Relaxed surfaces of Ni4Ir (I4/m)

Miller indices refer to the conventional cell with roughly a = 5.7 Å, c = 3.6 Å. A slab's termination, or an adsorbate's site, needn't be the most stable one. Unless it was free, the lattice is the bulk crystal's, which may come from another functional.

A (310) slab (6 Ir and 24 Ni atoms, net moment 24.4 μB), relaxed in r2SCAN:
30
Lattice="3.5791 0 0 1.7896 8.9259 0 0 0 23.2728" pbc="T T F"
Ni 1.79 0.07 7.24
Ir 3.579 1.818 7.195
Ni 1.79 7.139 7.21
Ni 1.79 3.552 7.273
Ni 3.579 5.262 7.268
Ni 3.579 0.024 8.942
Ni 1.79 5.33 8.92
Ir 3.579 7.137 8.888
Ni 1.79 1.796 8.975
Ni 3.579 3.56 8.982
Ni 3.579 1.772 10.749
Ni 3.579 5.385 10.745
Ni 1.79 7.127 10.733
Ni 3.579 8.914 10.716
Ir 1.79 3.589 10.777
Ni 1.79 1.798 12.524
Ni 1.79 5.37 12.54
Ni 3.579 7.111 12.528
Ir 1.79 8.907 12.496
Ni 3.579 3.582 12.557
Ni 1.79 0.01 14.291
Ni 3.579 1.774 14.298
Ni 1.79 3.546 14.331
Ir 3.579 5.359 14.385
Ni 1.79 7.166 14.353
Ni 3.579 0.018 16
Ni 3.579 3.5 16.033
Ni 3.579 7.234 16.005
Ir 1.79 1.753 16.078
Ni 1.79 5.358 16.062

A (132) slab (9 Ir and 36 Ni atoms, net moment 37 μB), relaxed in r2SCAN:
45
Lattice="4.3746 0 0 -1.4462 10.3152 0 0 0 25.4419" pbc="T T F"
Ni 0.706 1.723 7.336
Ni 2.896 2.952 7.519
Ir 0.723 4.153 7.738
Ni 2.92 5.388 7.94
Ni 0.711 6.623 8.207
Ni 2.941 7.825 8.452
Ni 0.748 9.04 8.694
Ir -1.432 10.269 8.895
Ni 2.229 1.183 9.125
Ni -0.006 2.479 9.444
Ni 2.199 3.7 9.704
Ni -0.011 4.953 9.981
Ir 2.188 6.205 10.199
Ni 0.01 7.445 10.444
Ni 2.18 8.679 10.708
Ni 0.016 9.897 10.924
Ni 3.646 0.814 11.181
Ir 1.476 2.067 11.45
Ni 3.658 3.318 11.711
Ni 1.448 4.561 11.976
Ni -0.709 5.778 12.227
Ni 1.465 7.013 12.487
Ir -0.714 8.26 12.721
Ni 1.482 9.506 12.955
Ni 0.727 0.426 13.215
Ni 2.944 1.643 13.466
Ni 0.734 2.887 13.731
Ir 2.916 4.138 13.992
Ni 0.747 5.39 14.261
Ni 2.931 6.622 14.518
Ni 0.766 7.84 14.734
Ni 2.936 9.074 14.998
Ir 0.758 10.314 15.243
Ni 0.029 1.251 15.461
Ni 2.193 2.505 15.738
Ni 0.024 3.726 15.998
Ni 2.164 5.021 16.316
Ir 0.004 6.25 16.547
Ni 2.198 7.48 16.748
Ni 0.005 8.695 16.99
Ni 2.235 9.896 17.234
Ni 1.473 0.816 17.502
Ir 3.669 2.051 17.704
Ni 1.497 3.252 17.923
Ni 3.687 4.481 18.105

A (301) slab (7 Ir and 28 Ni atoms, net moment 28.6 μB), relaxed in r2SCAN:
35
Lattice="5.6452 0 0 2.8226 6.0655 0 0 0 25.6741" pbc="T T F"
Ni 3.313 2.038 7.301
Ni 7.25 3.89 7.622
Ir 5.659 5.772 7.92
Ni 1.084 1.57 8.195
Ni 5.066 3.389 8.493
Ni 3.411 5.26 8.779
Ni 4.552 1.028 9.144
Ir 2.837 2.899 9.498
Ni 6.772 4.737 9.848
Ni 2.258 0.514 10.187
Ni 6.192 2.376 10.499
Ni 4.525 4.218 10.839
Ir 2.821 6.059 11.163
Ni 3.938 1.843 11.512
Ni 2.262 3.688 11.851
Ni 6.206 5.551 12.165
Ni 1.709 1.322 12.488
Ir 5.645 3.168 12.837
Ni 3.936 5.014 13.186
Ni 5.084 0.785 13.509
Ni 3.383 2.648 13.823
Ni 7.352 4.493 14.162
Ir 2.825 0.277 14.511
Ni 1.12 2.117 14.835
Ni 5.099 3.96 15.175
Ni 3.387 5.822 15.487
Ni 4.518 1.599 15.826
Ir 2.808 3.437 16.176
Ni 6.739 5.308 16.53
Ni 2.235 1.076 16.895
Ni 6.224 2.947 17.181
Ni 4.562 4.766 17.479
Ir 5.632 0.564 17.754
Ni 4.04 2.446 18.052
Ni 2.333 4.298 18.374

A (210) slab (9 Ir and 36 Ni atoms, net moment 36.3 μB), relaxed in r2SCAN:
45
Lattice="3.5791 0 0 0 12.6231 0 0 0 25.4521" pbc="T T F"
Ni 0 11.777 7.284
Ni 1.79 0.85 7.567
Ir 0 2.564 7.719
Ni 1.79 4.263 8.027
Ni 0 5.942 8.255
Ni 1.79 7.793 8.454
Ni 0 9.632 8.721
Ir 1.79 11.339 8.874
Ni 0 0.55 9.219
Ni 1.79 2.314 9.5
Ni 0 4.032 9.736
Ni 1.79 5.778 9.908
Ir 0 7.57 10.119
Ni 1.79 9.352 10.424
Ni 0 11.112 10.709
Ni 1.79 0.249 10.937
Ni 0 2.016 11.242
Ir 1.79 3.806 11.525
Ni 0 5.582 11.735
Ni 1.79 7.297 11.943
Ni 0 9.078 12.164
Ni 1.79 10.845 12.451
Ir 0 0 12.726
Ni 1.79 1.778 13.001
Ni 0 3.546 13.289
Ni 1.79 5.326 13.509
Ni 0 7.041 13.717
Ir 1.79 8.817 13.927
Ni 0 10.607 14.21
Ni 1.79 12.374 14.515
Ni 0 1.511 14.743
Ni 1.79 3.272 15.028
Ir 0 5.054 15.333
Ni 1.79 6.845 15.544
Ni 0 8.591 15.716
Ni 1.79 10.309 15.952
Ni 0 12.073 16.233
Ir 1.79 1.284 16.579
Ni 0 2.991 16.731
Ni 1.79 4.83 16.998
Ni 0 6.681 17.197
Ni 1.79 8.36 17.425
Ir 0 10.059 17.733
Ni 1.79 11.773 17.886
Ni 0 0.846 18.168

A (111) slab (8 Ir and 32 Ni atoms, net moment 33.7 μB), relaxed in r2SCAN:
40
Lattice="6.6842 0 0 -1.9165 6.4036 0 0 0 24.7328" pbc="T T F"
Ni 4.769 3.519 7.314
Ni 2.409 4.266 7.571
Ir 0.023 4.956 7.78
Ni 4.268 5.777 7.992
Ni 3.839 0.15 8.257
Ni 1.459 0.884 8.507
Ni 5.732 1.693 8.771
Ir 3.336 2.451 8.995
Ni 0.938 3.207 9.254
Ni 5.261 4.036 9.579
Ni 2.856 4.853 9.834
Ni 0.5 5.638 10.107
Ir 0.001 0.027 10.372
Ni 4.292 0.789 10.647
Ni 1.921 1.565 10.928
Ni -0.479 2.369 11.166
Ni 3.833 3.142 11.417
Ir 1.431 3.918 11.687
Ni -0.974 4.696 11.957
Ni 3.339 5.472 12.24
Ni 0.938 6.274 12.493
Ni 0.483 0.647 12.776
Ir 4.763 1.424 13.046
Ni 2.36 2.2 13.316
Ni -0.012 2.973 13.567
Ni 4.272 3.777 13.804
Ni 1.902 4.553 14.085
Ir -0.492 5.316 14.361
Ni 3.777 6.108 14.626
Ni 3.337 0.489 14.899
Ni 0.933 1.306 15.154
Ni 5.255 2.135 15.478
Ir 2.858 2.891 15.738
Ni 0.461 3.65 15.961
Ni 4.734 4.459 16.226
Ni 2.355 5.192 16.476
Ni 0.009 5.969 16.741
Ir 6.17 0.387 16.952
Ni 3.784 1.076 17.161
Ni 1.424 1.824 17.419

A (141) slab (9 Ir and 36 Ni atoms, net moment 37.5 μB), relaxed in r2SCAN:
45
Lattice="6.6901 0 0 0.4904 6.6662 0 0 0 25.5422" pbc="T T F"
Ni 5.664 2.878 7.336
Ni 4.697 0.622 7.55
Ir 4.338 4.945 7.754
Ni 3.342 2.616 7.957
Ni 2.377 0.305 8.201
Ni 1.958 4.665 8.448
Ni 0.977 2.36 8.673
Ir 0.013 0.002 8.832
Ni 6.293 4.332 9.152
Ni 5.275 2.017 9.459
Ni 4.793 6.347 9.743
Ni 3.826 4.037 9.981
Ir 2.853 1.702 10.237
Ni 2.402 6.03 10.479
Ni 1.443 3.727 10.713
Ni 0.463 1.384 10.959
Ni 6.705 5.768 11.191
Ir 5.752 3.423 11.489
Ni 4.785 1.08 11.756
Ni 4.323 5.429 12.006
Ni 3.358 3.109 12.282
Ni 2.381 0.801 12.522
Ir 1.927 5.131 12.771
Ni 0.981 2.795 13.02
Ni 6.694 0.487 13.26
Ni 6.22 4.833 13.536
Ni 5.268 2.516 13.787
Ir 4.301 0.173 14.053
Ni 3.839 4.494 14.351
Ni 2.9 2.212 14.583
Ni 2.41 6.535 14.829
Ni 1.451 4.232 15.063
Ir 0.509 1.894 15.305
Ni 6.717 6.225 15.562
Ni 5.751 3.916 15.799
Ni 4.777 1.579 16.083
Ni 4.251 5.93 16.39
Ir 3.349 3.594 16.711
Ni 2.386 1.236 16.869
Ni 1.895 5.597 17.094
Ni 0.986 3.291 17.341
Ni 6.71 0.98 17.585
Ir 6.205 5.317 17.788
Ni 5.356 2.974 17.992
Ni 4.389 0.718 18.206

A (411) slab (9 Ir and 36 Ni atoms, net moment 37.1 μB), relaxed in r2SCAN with the first 17 atoms held:
45
Lattice="6.6901 0 0 -0.4904 6.6662 0 0 0 26.1065" pbc="T T F"
Ni 4.769 1.293 10.996
Ni -0.012 4.293 11.274
Ni 2.393 0.663 11.513
Ni 4.303 3.663 11.79
Ir 0 0 12.033
Ni 1.897 3.003 12.275
Ni 3.806 6.003 12.553
Ni 6.211 2.373 12.792
Ni 1.431 5.373 13.069
Ir 3.818 1.71 13.311
Ni 5.714 4.714 13.554
Ni 1.425 1.047 13.831
Ni 3.339 4.084 14.07
Ni 5.739 0.417 14.348
Ir 0.946 3.421 14.59
Ni 2.842 6.424 14.833
Ni 5.242 2.758 15.11
Ni 6.212 2.772 7.326
Ni 3.832 2.104 7.823
Ni 5.777 5.21 8.073
Ir 1.453 1.573 8.253
Ni 3.358 4.525 8.496
Ni 5.725 0.827 8.712
Ni 0.964 3.91 8.952
Ni 3.363 0.2 9.201
Ir 5.242 3.254 9.46
Ni 0.504 6.265 9.672
Ni 2.851 2.585 9.999
Ni 4.782 5.636 10.227
Ni 0.477 1.942 10.513
Ir 2.377 4.964 10.74
Ni 0.473 5.776 15.347
Ni 2.864 2.101 15.622
Ir 4.77 5.11 15.873
Ni 0.472 1.491 16.093
Ni 2.371 4.456 16.413
Ni 4.766 0.837 16.614
Ni -0.004 3.862 16.942
Ir 2.346 0.147 17.187
Ni 4.295 3.22 17.413
Ni 6.195 6.257 17.566
Ni 1.903 2.534 17.851
Ni 3.785 5.572 18.085
Ir 6.205 1.884 18.316
Ni 3.836 1.283 18.744

A (001) slab (6 Ir and 24 Ni atoms, net moment 25 μB), relaxed in r2SCAN:
30
Lattice="5.6452 0 0 0 5.6452 0 0 0 23.2679" pbc="T T F"
Ir 0 0 7.177
Ni 2.238 1.092 7.229
Ni 4.553 2.238 7.229
Ni 1.092 3.407 7.229
Ni 3.407 4.553 7.229
Ni 3.952 0.559 8.939
Ni 0.559 1.693 8.939
Ir 2.823 2.823 8.898
Ni 5.087 3.952 8.939
Ni 1.693 5.087 8.939
Ni 2.266 1.115 10.732
Ni 4.53 2.266 10.732
Ni 1.115 3.379 10.732
Ni 3.379 4.53 10.732
Ir 0 0 10.769
Ni 3.938 0.556 12.536
Ni 0.556 1.708 12.536
Ir 2.823 2.823 12.499
Ni 5.089 3.938 12.536
Ni 1.708 5.089 12.536
Ni 2.264 1.13 14.328
Ni 4.515 2.264 14.328
Ni 1.13 3.381 14.328
Ni 3.381 4.515 14.328
Ir 0 0 14.37
Ni 3.915 0.585 16.038
Ni 0.585 1.73 16.038
Ni 5.06 3.915 16.038
Ni 1.73 5.06 16.038
Ir 2.823 2.823 16.091

A (103) slab (9 Ir and 36 Ni atoms, net moment 37.5 μB), relaxed in r2SCAN:
45
Lattice="5.6452 0 0 -2.8226 8.6549 0 0 0 24.5941" pbc="T T F"
Ni 4.501 2.124 7.314
Ni 2.24 1.055 7.525
Ir -2.806 8.63 7.685
Ni 0.593 7.58 7.938
Ni -1.713 6.46 8.167
Ni 1.745 5.345 8.41
Ni -0.558 4.196 8.596
Ir 2.801 3.157 8.729
Ni 0.575 2.04 8.99
Ni 3.955 0.9 9.266
Ni -1.121 8.459 9.517
Ni 2.273 7.346 9.75
Ir 0.007 6.24 9.926
Ni 3.393 5.155 10.195
Ni 1.11 4.035 10.422
Ni 4.507 2.956 10.624
Ni 2.271 1.837 10.869
Ir 0.002 0.754 11.154
Ni 0.56 8.302 11.366
Ni -1.707 7.172 11.609
Ni 1.709 6.078 11.832
Ni -0.555 4.956 12.077
Ir 2.823 3.872 12.297
Ni 0.555 2.787 12.517
Ni 3.936 1.665 12.762
Ni 1.707 0.571 12.985
Ni 2.263 8.096 13.228
Ir -0.002 6.989 13.44
Ni 3.375 5.906 13.726
Ni 1.138 4.788 13.97
Ni -1.11 3.708 14.172
Ni 2.252 2.589 14.399
Ir -0.007 1.503 14.668
Ni 3.373 0.398 14.844
Ni -1.701 7.939 15.077
Ni 1.69 6.843 15.328
Ni -0.575 5.704 15.604
Ir 2.844 4.586 15.865
Ni 0.558 3.547 15.998
Ni 3.9 2.398 16.184
Ni 1.713 1.283 16.427
Ni 5.052 0.163 16.656
Ir -0.017 7.768 16.909
Ni 3.405 6.688 17.069
Ni 1.144 5.619 17.28

A (321) slab (8 Ir and 32 Ni atoms, net moment 33.3 μB), relaxed in r2SCAN with the first 16 atoms held:
40
Lattice="4.3746 0 0 0.7141 9.0884 0 0 0 25.5208" pbc="T T F"
Ni 2.168 1.587 10.593
Ni 2.92 3.995 10.899
Ni 3.625 6.388 11.189
Ir 4.357 8.802 11.463
Ni 4.374 2.128 11.738
Ni 0.704 4.521 12.028
Ni 1.456 6.929 12.334
Ni 1.446 0.234 12.623
Ir 2.178 2.648 12.898
Ni 2.91 5.062 13.173
Ni 3.614 7.455 13.462
Ni 3.653 0.775 13.768
Ni 4.357 3.168 14.057
Ir 0.714 5.582 14.332
Ni 1.446 7.996 14.607
Ni 1.436 1.3 14.897
Ir 0.041 0.008 7.282
Ni 0.752 2.338 7.603
Ni 1.449 4.757 7.835
Ni 2.151 7.217 8.063
Ni 2.221 0.498 8.294
Ir 2.93 2.938 8.549
Ni 3.607 5.341 8.882
Ni 4.324 7.706 9.12
Ni 4.385 1.044 9.49
Ni 0.708 3.467 9.782
Ir 1.431 5.874 10.02
Ni 2.182 8.275 10.32
Ni 2.17 3.693 15.213
Ni 2.901 6.099 15.483
Ir 3.644 8.509 15.766
Ni 3.644 1.832 16.026
Ni 4.362 4.299 16.375
Ni 0.707 6.636 16.676
Ni 1.441 9.021 16.929
Ir 1.408 2.384 17.234
Ni 2.172 4.795 17.384
Ni 2.817 7.162 17.629
Ni 2.879 0.539 17.948
Ni 3.587 2.918 18.154

A (201) slab (10 Ir and 40 Ni atoms, net moment 41.7 μB), relaxed in r2SCAN with the first 18 atoms held:
50
Lattice="5.6452 0 0 0 9.1165 0 0 0 25.1966" pbc="T T F"
Ni 4.532 1.402 10.714
Ni 5.086 3.842 10.919
Ir 0 6.306 11.153
Ni 0.559 8.77 11.388
Ni 1.113 2.094 11.593
Ni 1.709 4.555 11.822
Ni 2.263 6.995 12.028
Ir 2.823 0.343 12.262
Ni 3.382 2.806 12.496
Ni 3.936 5.247 12.701
Ni 4.532 7.708 12.931
Ni 5.086 1.032 13.136
Ir 0 3.496 13.37
Ni 0.559 5.959 13.604
Ni 1.113 8.4 13.809
Ni 1.709 1.744 14.039
Ni 2.263 4.185 14.244
Ir 2.823 6.649 14.478
Ni 1.215 7.759 7.322
Ni 1.768 1.059 7.529
Ni 2.288 3.521 7.7
Ir 2.799 5.962 7.906
Ni 3.395 8.45 8.076
Ni 3.945 1.769 8.295
Ni 4.529 4.2 8.504
Ni 5.035 6.671 8.677
Ir 5.614 0.038 8.897
Ni 0.533 2.477 9.139
Ni 1.078 4.899 9.34
Ni 1.68 7.36 9.604
Ni 2.259 0.693 9.847
Ir 2.81 3.16 10.033
Ni 3.383 5.616 10.279
Ni 3.944 8.063 10.491
Ni 3.38 9.111 14.708
Ni 3.939 2.43 14.921
Ni 4.553 4.882 15.173
Ni 5.096 7.342 15.334
Ir 0.035 0.705 15.592
Ni 0.603 3.141 15.874
Ni 1.167 5.578 16.068
Ni 1.748 8.03 16.284
Ni 2.277 1.365 16.487
Ir 2.854 3.803 16.661
Ni 3.4 6.274 16.93
Ni 3.946 8.743 17.112
Ni 4.491 2.056 17.281
Ni 5.066 4.549 17.487
Ir 5.625 6.99 17.677
Ni 0.522 0.271 17.916

A (510) slab (10 Ir and 40 Ni atoms, net moment 41.1 μB), relaxed in r2SCAN with the first 18 atoms held:
50
Lattice="3.5791 0 0 1.7896 14.3926 0 0 0 25.1761" pbc="T T F"
Ir 0 0 10.695
Ni 3.579 12.607 10.908
Ni 1.79 10.858 11.123
Ni 3.579 9.07 11.373
Ni 1.79 7.322 11.588
Ir 3.579 5.536 11.802
Ni 1.79 3.75 12.015
Ni 3.579 2.001 12.23
Ni 1.79 0.213 12.481
Ni 1.79 12.857 12.696
Ir 3.579 11.071 12.909
Ni 1.79 9.285 13.122
Ni 3.579 7.537 13.337
Ni 1.79 5.749 13.588
Ni 3.579 4 13.803
Ir 1.79 2.214 14.016
Ni 3.579 0.428 14.229
Ni 3.579 13.072 14.444
Ni 1.79 13.891 7.283
Ir 3.579 12.178 7.428
Ni 1.79 10.466 7.667
Ni 3.579 8.626 7.871
Ni 1.79 6.778 8.149
Ni 3.579 5.074 8.348
Ir 1.79 3.322 8.473
Ni 3.579 1.555 8.687
Ni 3.579 14.208 8.901
Ni 1.79 12.41 9.159
Ni 3.579 10.628 9.379
Ir 1.79 8.836 9.54
Ni 3.579 7.048 9.777
Ni 1.79 5.277 10.032
Ni 3.579 3.524 10.236
Ni 1.79 1.786 10.447
Ni 1.79 11.318 14.678
Ni 3.579 9.554 14.932
Ir 1.79 7.761 15.172
Ni 3.579 5.962 15.36
Ni 1.79 4.212 15.568
Ni 3.579 2.471 15.768
Ni 1.79 0.698 16.022
Ir 1.79 13.249 16.292
Ni 3.579 11.512 16.395
Ni 1.79 9.816 16.565
Ni 3.579 7.973 16.843
Ni 1.79 6.142 17.061
Ir 3.579 4.411 17.332
Ni 1.79 2.664 17.466
Ni 3.579 0.968 17.633
Ni 3.579 13.604 17.886

A (510) slab (10 Ir and 40 Ni atoms, net moment 41.1 μB), relaxed in r2SCAN:
50
Lattice="3.5791 0 0 1.7896 14.3926 0 0 0 25.1406" pbc="T T F"
Ni 1.79 12.293 7.316
Ni 3.579 10.615 7.517
Ir 1.79 8.885 7.618
Ni 3.579 7.162 7.867
Ni 1.79 5.298 8.068
Ni 3.579 3.449 8.357
Ni 1.79 1.755 8.565
Ir 3.579 0.014 8.654
Ni 3.579 12.625 8.871
Ni 1.79 10.851 9.164
Ni 3.579 9.061 9.398
Ni 1.79 7.312 9.567
Ir 3.579 5.517 9.73
Ni 1.79 3.728 9.989
Ni 3.579 1.987 10.263
Ni 1.79 0.221 10.441
Ni 1.79 12.878 10.666
Ir 3.579 11.083 10.934
Ni 1.79 9.277 11.139
Ni 3.579 7.507 11.336
Ni 1.79 5.744 11.573
Ni 3.579 4.018 11.794
Ir 1.79 2.23 12.03
Ni 3.579 0.433 12.233
Ni 3.579 13.075 12.446
Ni 1.79 11.282 12.694
Ni 3.579 9.531 12.908
Ir 1.79 7.734 13.111
Ni 3.579 5.946 13.347
Ni 1.79 4.22 13.568
Ni 3.579 2.457 13.805
Ni 1.79 0.687 14.001
Ir 1.79 13.274 14.206
Ni 3.579 11.479 14.475
Ni 1.79 9.743 14.699
Ni 3.579 7.977 14.877
Ni 1.79 6.236 15.152
Ir 3.579 4.447 15.41
Ni 1.79 2.652 15.573
Ni 3.579 0.903 15.743
Ni 3.579 13.506 15.977
Ni 1.79 11.732 16.269
Ir 3.579 9.95 16.486
Ni 1.79 8.209 16.576
Ni 3.579 6.515 16.784
Ni 1.79 4.666 17.073
Ni 3.579 2.802 17.273
Ir 1.79 1.079 17.523
Ni 1.79 13.741 17.624
Ni 3.579 12.063 17.824

A (411) slab (9 Ir and 36 Ni atoms, net moment 37.4 μB), relaxed in r2SCAN:
45
Lattice="6.6901 0 0 -0.4904 6.6662 0 0 0 25.5901" pbc="T T F"
Ni 0.904 3.838 7.324
Ni 3.373 0.29 7.586
Ir 5.225 3.275 7.77
Ni 0.494 6.235 8.019
Ni 2.852 2.573 8.246
Ni 4.787 5.602 8.467
Ni 0.447 1.935 8.695
Ir 2.422 4.942 8.866
Ni 4.796 1.301 9.185
Ni -0.017 4.298 9.482
Ni 2.384 0.679 9.7
Ni 4.287 3.655 10.019
Ir 6.682 0.015 10.243
Ni 1.896 3.013 10.492
Ni 3.806 6.005 10.752
Ni 6.218 2.371 11.003
Ni 1.44 5.36 11.229
Ir 3.814 1.702 11.522
Ni 5.716 4.722 11.77
Ni 1.418 1.047 12.041
Ni 3.337 4.085 12.28
Ni 5.737 0.418 12.558
Ir 0.946 3.421 12.795
Ni 2.844 6.424 13.032
Ni 5.245 2.757 13.31
Ni 0.474 5.795 13.549
Ni 2.865 2.119 13.82
Ir 4.767 5.14 14.068
Ni 0.451 1.481 14.361
Ni 2.364 4.47 14.587
Ni 4.775 0.836 14.838
Ni -0.005 3.829 15.098
Ir 2.39 0.161 15.347
Ni 4.294 3.187 15.571
Ni 6.197 6.162 15.89
Ni 1.909 2.543 16.108
Ni 3.785 5.54 16.406
Ir 6.16 1.9 16.724
Ni 1.444 4.906 16.895
Ni 3.794 1.239 17.123
Ni 5.729 4.268 17.344
Ni 1.397 0.607 17.571
Ir 3.356 3.566 17.82
Ni 5.209 6.551 18.004
Ni 0.988 3.003 18.266

A (100) slab (4 Ir and 16 Ni atoms, net moment 16.5 μB), relaxed in r2SCAN with the first 8 atoms held:
20
Lattice="3.5791 0 0 0 5.6452 0 0 0 25.0566" pbc="T T F"
Ir 0 0 10.542
Ni 1.79 3.936 11.101
Ni 0 2.263 11.655
Ni 1.79 0.559 12.251
Ni 0 4.532 12.805
Ir 1.79 2.823 13.365
Ni 0 1.113 13.924
Ni 1.79 5.086 14.478
Ni 0 4.469 7.301
Ir 1.79 2.803 7.756
Ni 0 1.125 8.271
Ni 1.79 5.083 8.827
Ni 0 3.375 9.416
Ni 1.79 1.691 9.973
Ni 0 3.432 15.034
Ni 1.79 1.74 15.625
Ir 0 5.631 16.262
Ni 1.79 3.946 16.697
Ni 0 2.321 17.158
Ni 1.79 0.646 17.747

A (112) slab (7 Ir and 28 Ni atoms, net moment 29.1 μB), relaxed in r2SCAN with the first 13 atoms held:
35
Lattice="4.3746 0 0 0 7.9836 0 0 0 25.4273" pbc="T T F"
Ni 1.446 3.178 10.746
Ni 2.168 5.596 11.07
Ir 2.91 0 11.403
Ni 3.653 2.388 11.735
Ni 0 4.805 12.059
Ni 0.714 7.17 12.379
Ni 1.436 1.604 12.703
Ir 2.178 3.992 13.036
Ni 2.92 6.379 13.368
Ni 3.642 0.813 13.692
Ni 4.357 3.178 14.012
Ni 0.704 5.596 14.336
Ir 1.446 0 14.669
Ni 2.207 0.833 7.339
Ni 2.83 3.169 7.616
Ni 3.601 5.639 7.911
Ir 0.017 0.018 8.136
Ni 0.719 2.424 8.439
Ni 1.458 4.799 8.782
Ni 2.162 7.138 9.094
Ni 2.92 1.593 9.445
Ir 3.663 4 9.761
Ni 0.008 6.39 10.08
Ni 0.737 0.809 10.41
Ni 2.169 2.391 14.99
Ni 2.893 4.799 15.314
Ni 3.603 7.162 15.639
Ni 4.34 1.61 15.964
Ir 0.721 4.025 16.353
Ni 1.431 6.38 16.674
Ni 2.193 0.781 17.003
Ni 2.897 3.169 17.196
Ni 3.618 5.622 17.504
Ir 4.348 -0.001 17.84
Ni 0.728 2.338 18.109

A (312) slab (9 Ir and 36 Ni atoms, net moment 37.6 μB), relaxed in r2SCAN:
45
Lattice="4.3746 0 0 1.4462 10.3152 0 0 0 24.4499" pbc="T T F"
Ni 2.219 0.003 7.27
Ir 0.743 2.059 7.271
Ni 3.649 4.116 7.252
Ni 2.156 6.142 7.304
Ni 5.11 8.234 7.282
Ni 2.924 2.059 8.392
Ni 1.45 4.122 8.41
Ni 4.375 6.172 8.398
Ir 2.923 8.233 8.381
Ni 1.468 10.312 8.365
Ni 2.215 0.01 9.669
Ni 0.748 2.054 9.715
Ir 3.636 4.127 9.692
Ni 2.17 6.182 9.719
Ni 5.094 8.235 9.685
Ni 2.902 2.065 10.968
Ni 1.44 4.106 10.997
Ni 4.372 6.195 10.962
Ni 2.925 8.249 10.951
Ir 1.451 10.311 10.961
Ni 0.724 2.074 12.229
Ni 3.642 4.126 12.248
Ir 2.178 6.192 12.225
Ni 5.089 8.258 12.201
Ni 3.633 10.309 12.221
Ni 0.009 0.003 13.482
Ir 2.906 2.073 13.489
Ni 1.432 4.134 13.499
Ni 4.359 6.188 13.488
Ni 2.917 8.277 13.453
Ni 2.163 0.014 14.734
Ni 2.187 6.202 14.731
Ni 0.696 2.058 14.781
Ni 3.637 4.148 14.765
Ir 5.095 8.256 14.758
Ni 2.907 8.261 16.04
Ni 4.36 0.009 16.058
Ni 2.889 2.072 16.085
Ir 1.433 4.151 16.069
Ni 4.356 6.212 16.052
Ni 2.2 6.241 17.146
Ir 2.167 0.009 17.179
Ni 0.691 2.065 17.18
Ni 3.622 4.15 17.168
Ni 5.082 8.267 17.198

A (201) slab (10 Ir and 40 Ni atoms, net moment 41.5 μB), relaxed in r2SCAN:
50
Lattice="5.6452 0 0 0 9.1165 0 0 0 25.1718" pbc="T T F"
Ni 4.592 7.092 7.338
Ni 5.119 0.37 7.478
Ir 0.02 2.814 7.71
Ni 0.541 5.289 7.892
Ni 1.129 7.728 8.069
Ni 1.697 1.071 8.286
Ni 2.23 3.544 8.481
Ir 2.809 5.986 8.654
Ni 3.353 8.454 8.912
Ni 3.91 1.767 9.119
Ni 4.481 4.211 9.328
Ni 5.064 6.643 9.62
Ir 5.632 -0.001 9.814
Ni 0.552 2.459 10.065
Ni 1.109 4.9 10.261
Ni 1.728 7.353 10.459
Ni 2.277 0.683 10.691
Ir 2.83 3.148 10.92
Ni 3.39 5.613 11.134
Ni 3.941 8.056 11.373
Ni 4.539 1.394 11.619
Ni 5.085 3.84 11.798
Ir 0.01 6.304 12.031
Ni 0.576 8.755 12.256
Ni 1.113 2.094 12.474
Ni 1.71 4.555 12.698
Ni 2.247 7.01 12.916
Ir 2.812 0.345 13.14
Ni 3.382 2.808 13.374
Ni 3.929 5.255 13.553
Ni 4.527 7.709 13.799
Ni 5.078 1.035 14.038
Ir 5.638 3.501 14.252
Ni 0.546 5.965 14.481
Ni 1.094 8.413 14.713
Ni 1.714 1.749 14.911
Ni 2.27 4.19 15.107
Ir 2.836 6.649 15.358
Ni 3.403 0.005 15.552
Ni 3.987 2.438 15.844
Ni 4.558 4.882 16.053
Ni 5.115 7.311 16.26
Ir 0.013 0.663 16.518
Ni 0.592 3.104 16.69
Ni 1.126 5.578 16.886
Ni 1.693 8.037 17.102
Ni 2.282 1.359 17.28
Ir 2.803 3.834 17.462
Ni 3.349 6.278 17.694
Ni 3.876 8.673 17.833

A (211) slab (5 Ir and 20 Ni atoms, net moment 20.7 μB), relaxed in r2SCAN with the first 9 atoms held:
25
Lattice="4.3746 0 0 -2.1963 6.3193 0 0 0 24.2419" pbc="T T F"
Ir 0 0 10.47
Ni -0.722 4.298 10.893
Ni 0.732 2.288 11.286
Ni 2.179 0.243 11.718
Ni 1.436 4.553 12.111
Ir 2.91 2.532 12.534
Ni 0.01 0.51 12.956
Ni -0.732 4.82 13.349
Ni 0.714 2.775 13.781
Ni 1.479 3.465 7.351
Ni 2.904 1.484 7.717
Ni 2.18 5.762 8.045
Ir -0.711 3.763 8.381
Ni 0.724 1.687 8.777
Ni -0.014 6.051 9.205
Ni 1.445 4.038 9.661
Ni 2.909 2.038 10.07
Ni 2.168 0.771 14.159
Ir 1.456 5.052 14.619
Ni 2.935 3.074 15.085
Ni -0.013 1.064 15.458
Ni -0.752 5.351 15.832
Ni 0.709 3.309 16.228
Ir 2.158 1.281 16.553
Ni 1.401 5.613 16.966
